Relaxed crystal structures

Cu2Ta2Se5 (R-3m), relaxed in r2SCAN+rVV10:
{"group": "R-3m", "cell": {"a": 3.468, "c": 50.223}, "sites": [["Cu", "6c", 0, 0, 0.3038], ["Ta", "6c", 0, 0, 0.2306], ["Se", "3a", 0, 0, 0], ["Se", "6c", 0, 0, 0.0694], ["Se", "6c", 0, 0, 0.1353]]}

Cu2Ta2Se5 (P-3m1), relaxed in r2SCAN+rVV10:
{"group": "P-3m1", "cell": {"a": 3.503, "c": 16.908}, "sites": [["Se", "1a", 0, 0, 0], ["Cu", "2d", "1/3", "2/3", 0.0792], ["Se", "2d", "1/3", "2/3", 0.2171], ["Ta", "2c", 0, 0, 0.3142], ["Se", "2d", "1/3", "2/3", 0.4098]]}

Cu2Ta2Se5 (P2), relaxed in r2SCAN+rVV10:
{"group": "P2", "cell": {"a": 10.616, "b": 5.907, "c": 13.123, "beta": 97.79}, "sites": [["Ta", "1a", 0, 0, 0], ["Ta", "1c", 0.5, 0.0343, 0], ["Cu", "1a", 0, 0.4996, 0], ["Cu", "1c", 0.5, 0.5348, 0], ["Cu", "2e", 0.2542, 0.0165, 0.0251], ["Se", "2e", 0.1283, 0.2488, 0.1242], ["Se", "2e", 0.8718, 0.7517, 0.0948], ["Se", "2e", 0.6606, 0.283, 0.0939], ["Se", "2e", 0.4135, 0.7849, 0.124], ["Cu", "2e", -0.0053, 0.0066, 0.206], ["Cu", "2e", 0.5754, 0.027, 0.2043], ["Ta", "1b", 0, 0.3739, 0.5], ["Ta", "2e", 0.3309, 0.3667, 0.4999], ["Ta", "1d", 0.5, 0.8282, 0.5], ["Ta", "2e", 0.1691, 0.8339, 0.5013], ["Se", "2e", 0.9811, 0.0203, 0.3796], ["Se", "2e", 0.3135, 0.0156, 0.3784], ["Se", "2e", 0.6443, 0.0157, 0.3775], ["Se", "2e", 0.1446, 0.5164, 0.3693], ["Se", "2e", 0.4783, 0.5062, 0.3695], ["Se", "2e", 0.8113, 0.5134, 0.3677]]}

Cu2Ta2Se5 (P312), relaxed in r2SCAN+rVV10:
{"group": "P312", "cell": {"a": 6.913, "c": 26.009}, "sites": [["Se", "6l", 0.344, 0.0131, 0.0678], ["Cu", "6l", 0.6884, 0.0012, 0.0273], ["Cu", "2g", 0, 0, 0.0978], ["Cu", "2h", "1/3", "2/3", 0.0502], ["Se", "2g", 0, 0, 0.1914], ["Se", "6l", 0.5002, -0.0038, 0.1903], ["Ta", "2h", "1/3", "2/3", 0.255], ["Ta", "6l", 0.8283, 0.1739, 0.2538], ["Se", "2g", 0, 0, 0.3148], ["Se", "6l", 0.5029, 0.0042, 0.3189], ["Cu", "2h", "1/3", "2/3", 0.3802], ["Se", "2i", "2/3", "1/3", 0.4324], ["Se", "6l", 0.1628, 0.8372, 0.4375], ["Ta", "1d", "1/3", "2/3", 0.5], ["Ta", "3k", 0.8223, 0.1777, 0.5]]}

Cu2Ta2Se5 (Cmcm), relaxed in r2SCAN+rVV10:
{"group": "Cmcm", "cell": {"a": 3.55, "b": 13.061, "c": 15.603}, "sites": [["Ta", "8f", 0, 0.2187, 0.0842], ["Cu", "4c", 0, 0.68, 0.25], ["Cu", "4c", 0, 0.4825, 0.25], ["Se", "8f", 0, 0.5794, 0.1215], ["Se", "8f", 0, 0.1397, 0.935], ["Se", "4c", 0, 0.3027, 0.25]]}

Cu2Ta2Se5 (Cmcm), relaxed in r2SCAN+rVV10:
{"group": "Cmcm", "cell": {"a": 3.529, "b": 30.654, "c": 13.199}, "sites": [["Ta", "4c", 0, 0.8822, 0.25], ["Ta", "4c", 0, 0.4778, 0.25], ["Ta", "4c", 0, 0.0759, 0.25], ["Ta", "4c", 0, 0.6678, 0.25], ["Se", "8f", 0, 0.3472, 0.1263], ["Se", "8f", 0, 0.947, 0.1234], ["Se", "8f", 0, 0.5437, 0.1263], ["Se", "8f", 0, 0.1401, 0.1221], ["Se", "8f", 0, 0.7355, 0.1298], ["Cu", "8f", 0, 0.2746, 0.0514], ["Cu", "8f", 0, 0.4069, 0.0142]]}

Cu2Ta2Se5 (P2), relaxed in r2SCAN+rVV10:
{"group": "P2", "cell": {"a": 5.895, "b": 10.656, "c": 25.044, "beta": 94.49}, "sites": [["Cu", "1a", 0, 0.038, 0], ["Cu", "1a", 0, 0.4978, 0], ["Ta", "2e", 0.031, 0.0182, 0.1125], ["Ta", "2e", 0.0439, 0.518, 0.1121], ["Cu", "2e", 0.5311, 0.0203, 0.1127], ["Cu", "2e", 0.5441, 0.5158, 0.1124], ["Cu", "2e", 0.041, 0.2681, 0.1217], ["Cu", "2e", 0.0346, 0.7681, 0.1045], ["Se", "2e", 0.2985, 0.1322, 0.1755], ["Se", "2e", 0.7958, 0.8806, 0.1644], ["Se", "2e", 0.3138, 0.6555, 0.164], ["Se", "2e", 0.8182, 0.404, 0.1751], ["Se", "2e", 0.2638, 0.9015, 0.0525], ["Se", "2e", 0.7678, 0.1556, 0.0599], ["Se", "2e", 0.2723, 0.3802, 0.0597], ["Se", "2e", 0.7712, 0.635, 0.0523], ["Cu", "2e", 0.0755, 0.9858, 0.2198], ["Cu", "2e", 0.0722, 0.5496, 0.2194], ["Se", "2e", 0.1098, 0.9334, 0.3093], ["Se", "2e", 0.1091, 0.2651, 0.3081], ["Se", "2e", 0.1046, 0.5955, 0.3095], ["Se", "2e", 0.6038, 0.0995, 0.3057], ["Se", "2e", 0.5992, 0.4297, 0.3057], ["Se", "2e", 0.6025, 0.7645, 0.3047], ["Ta", "2e", 0.4806, 0.9319, 0.3728], ["Ta", "2e", 0.4735, 0.2643, 0.3742], ["Ta", "2e", 0.478, 0.5978, 0.3727], ["Ta", "2e", 0.9504, 0.1014, 0.3732], ["Ta", "2e", 0.9473, 0.4273, 0.3733], ["Ta", "2e", 0.9476, 0.7651, 0.3729], ["Se", "2e", 0.1534, 0.9336, 0.4363], ["Se", "2e", 0.144, 0.2646, 0.4385], ["Se", "2e", 0.1513, 0.5956, 0.4362], ["Se", "2e", 0.6525, 0.0936, 0.4409], ["Se", "2e", 0.6498, 0.4358, 0.4409], ["Se", "2e", 0.6394, 0.7645, 0.4405], ["Cu", "1d", 0.5, 0.264, 0.5], ["Cu", "1b", 0, 0.765, 0.5]]}

Cu2Ta2Se5 (P21), relaxed in r2SCAN+rVV10:
{"group": "P2_1", "cell": {"a": 5.893, "b": 10.664, "c": 24.99, "beta": 87.81}, "sites": [["Cu", "2a", -0.0206, 0.0019, 0.0003], ["Ta", "2a", 0.9698, 0.0015, 0.1128], ["Ta", "2a", 0.9935, 0.5023, 0.1122], ["Cu", "2a", 0.4705, 0.0037, 0.1128], ["Cu", "2a", 0.4931, 0.5, 0.1121], ["Cu", "2a", 0.9818, 0.2518, 0.1167], ["Cu", "2a", 0.9815, 0.7519, 0.1105], ["Se", "2a", 0.2086, 0.1198, 0.1738], ["Se", "2a", 0.7093, 0.8679, 0.1669], ["Se", "2a", 0.237, 0.6353, 0.1663], ["Se", "2a", 0.7349, 0.384, 0.1732], ["Se", "2a", 0.2313, 0.8795, 0.0547], ["Se", "2a", 0.7329, 0.1341, 0.058], ["Se", "2a", 0.2483, 0.3693, 0.0575], ["Se", "2a", 0.7513, 0.6248, 0.0542], ["Cu", "2a", 0.9666, 0.9749, 0.2204], ["Cu", "2a", 0.9635, 0.5277, 0.2197], ["Se", "2a", 0.9583, 0.9163, 0.3093], ["Se", "2a", 0.956, 0.2477, 0.3081], ["Se", "2a", 0.9518, 0.5778, 0.3094], ["Se", "2a", 0.4532, 0.0819, 0.3052], ["Se", "2a", 0.4487, 0.4126, 0.3052], ["Se", "2a", 0.4531, 0.7472, 0.3046], ["Ta", "2a", 0.2979, 0.9143, 0.3726], ["Ta", "2a", 0.2896, 0.2469, 0.3735], ["Ta", "2a", 0.295, 0.5806, 0.3724], ["Ta", "2a", 0.7652, 0.0836, 0.3732], ["Ta", "2a", 0.7617, 0.4104, 0.3733], ["Ta", "2a", 0.764, 0.7477, 0.3729], ["Se", "2a", 0.9402, 0.9176, 0.436], ["Se", "2a", 0.9298, 0.2472, 0.4381], ["Se", "2a", 0.9379, 0.5768, 0.4359], ["Se", "2a", 0.4324, 0.0779, 0.4408], ["Se", "2a", 0.4295, 0.4169, 0.4408], ["Se", "2a", 0.4211, 0.747, 0.4403], ["Cu", "2a", 0.2293, 0.2474, 0.5049]]}

Cu2Ta2Se5 (P21), relaxed in r2SCAN+rVV10:
{"group": "P2_1", "cell": {"a": 5.888, "b": 10.663, "c": 25.43, "beta": 92.01}, "sites": [["Cu", "2a", 0.9805, 0.002, 0.0002], ["Ta", "2a", 0.0056, 0.0017, 0.1108], ["Ta", "2a", 0.0279, 0.5024, 0.1103], ["Cu", "2a", 0.5064, 0.0038, 0.1108], ["Cu", "2a", 0.5275, 0.5002, 0.1103], ["Cu", "2a", 0.0183, 0.252, 0.1146], ["Cu", "2a", 0.016, 0.7521, 0.1087], ["Se", "2a", 0.2639, 0.1205, 0.1707], ["Se", "2a", 0.7617, 0.8685, 0.1641], ["Se", "2a", 0.2882, 0.6353, 0.1637], ["Se", "2a", 0.788, 0.3836, 0.1701], ["Se", "2a", 0.2489, 0.8793, 0.0538], ["Se", "2a", 0.7514, 0.1341, 0.0568], ["Se", "2a", 0.2659, 0.3697, 0.0564], ["Se", "2a", 0.7676, 0.6252, 0.0534], ["Cu", "2a", 0.0355, 0.9765, 0.2163], ["Cu", "2a", 0.032, 0.5264, 0.2158], ["Se", "2a", 0.0528, 0.9188, 0.3037], ["Se", "2a", 0.053, 0.2486, 0.3045], ["Se", "2a", 0.0461, 0.5771, 0.3038], ["Se", "2a", 0.5492, 0.0857, 0.3017], ["Se", "2a", 0.545, 0.4105, 0.3017], ["Se", "2a", 0.5434, 0.748, 0.301], ["Ta", "2a", 0.4082, 0.9196, 0.3665], ["Ta", "2a", 0.4022, 0.2477, 0.3696], ["Ta", "2a", 0.405, 0.5771, 0.3663], ["Ta", "2a", 0.8854, 0.0839, 0.3682], ["Ta", "2a", 0.8822, 0.4115, 0.3683], ["Ta", "2a", 0.8867, 0.7488, 0.3658], ["Se", "2a", 0.0725, 0.9131, 0.4296], ["Se", "2a", 0.0571, 0.2479, 0.4336], ["Se", "2a", 0.07, 0.5831, 0.4294], ["Se", "2a", 0.5747, 0.0738, 0.4354], ["Se", "2a", 0.5716, 0.4226, 0.4354], ["Se", "2a", 0.5657, 0.7478, 0.4304], ["Cu", "2a", 0.4155, 0.2477, 0.4794]]}

Cu2Ta2Se5 (P2), relaxed in r2SCAN+rVV10:
{"group": "P2", "cell": {"a": 5.888, "b": 10.636, "c": 24.593, "beta": 92.46}, "sites": [["Cu", "1a", 0, 0.04, 0], ["Cu", "1a", 0, 0.5293, 0], ["Ta", "2e", 0.0157, 0.0338, 0.1171], ["Ta", "2e", 0.0182, 0.5379, 0.1127], ["Cu", "2e", 0.5145, 0.0341, 0.1138], ["Cu", "2e", 0.5261, 0.5415, 0.1156], ["Cu", "2e", 0.0353, 0.285, 0.1158], ["Cu", "2e", -0.0025, 0.7856, 0.1132], ["Se", "2e", 0.2795, 0.155, 0.1747], ["Se", "2e", 0.7668, 0.9075, 0.174], ["Se", "2e", 0.2794, 0.6712, 0.1706], ["Se", "2e", 0.7852, 0.4094, 0.1722], ["Se", "2e", 0.2495, 0.9087, 0.057], ["Se", "2e", 0.7626, 0.1643, 0.0589], ["Se", "2e", 0.2677, 0.4094, 0.0578], ["Se", "2e", 0.755, 0.6604, 0.0531], ["Cu", "2e", 0.0228, 1.0323, 0.2365], ["Cu", "2e", 0.0465, 0.539, 0.2202], ["Cu", "2e", 0.6896, 0.6815, 0.2026], ["Se", "2e", 0.1501, 0.8671, 0.3015], ["Se", "2e", 0.1413, 0.207, 0.3055], ["Se", "2e", 0.1405, 0.5311, 0.3103], ["Se", "2e", 0.6354, 0.0401, 0.2997], ["Se", "2e", 0.6366, 0.3672, 0.304], ["Se", "2e", 0.6439, 0.6976, 0.3001], ["Ta", "2e", 0.5049, 0.872, 0.3681], ["Ta", "2e", 0.4987, 0.1992, 0.3717], ["Ta", "2e", 0.5056, 0.5336, 0.3723], ["Ta", "2e", 0.979, 0.0342, 0.3692], ["Ta", "2e", 0.9709, 0.3632, 0.3743], ["Ta", "2e", 0.9804, 0.7076, 0.3709], ["Se", "2e", 0.174, 0.8706, 0.4347], ["Se", "2e", 0.166, 0.197, 0.4372], ["Se", "2e", 0.1656, 0.5372, 0.4364], ["Se", "2e", 0.6674, 0.0327, 0.438], ["Se", "2e", 0.656, 0.3671, 0.4412], ["Se", "2e", 0.6636, 0.7052, 0.4373]]}

Cu2Ta2Se5 (P21/m), relaxed in r2SCAN+rVV10:
{"group": "P2_1/m", "cell": {"a": 6.781, "b": 3.548, "c": 15.154, "beta": 92.66}, "sites": [["Cu", "2e", 0.0912, 0.25, 0.0498], ["Cu", "2e", 0.7947, 0.25, 0.3426], ["Ta", "2e", 0.4356, 0.25, 0.4249], ["Ta", "2e", 0.7653, 0.25, 0.8168], ["Se", "2e", 0.1017, 0.25, 0.8863], ["Se", "2e", 0.1233, 0.25, 0.3009], ["Se", "2e", 0.4263, 0.25, 0.1009], ["Se", "2e", 0.4448, 0.25, 0.694], ["Se", "2e", 0.7849, 0.25, 0.5038]]}
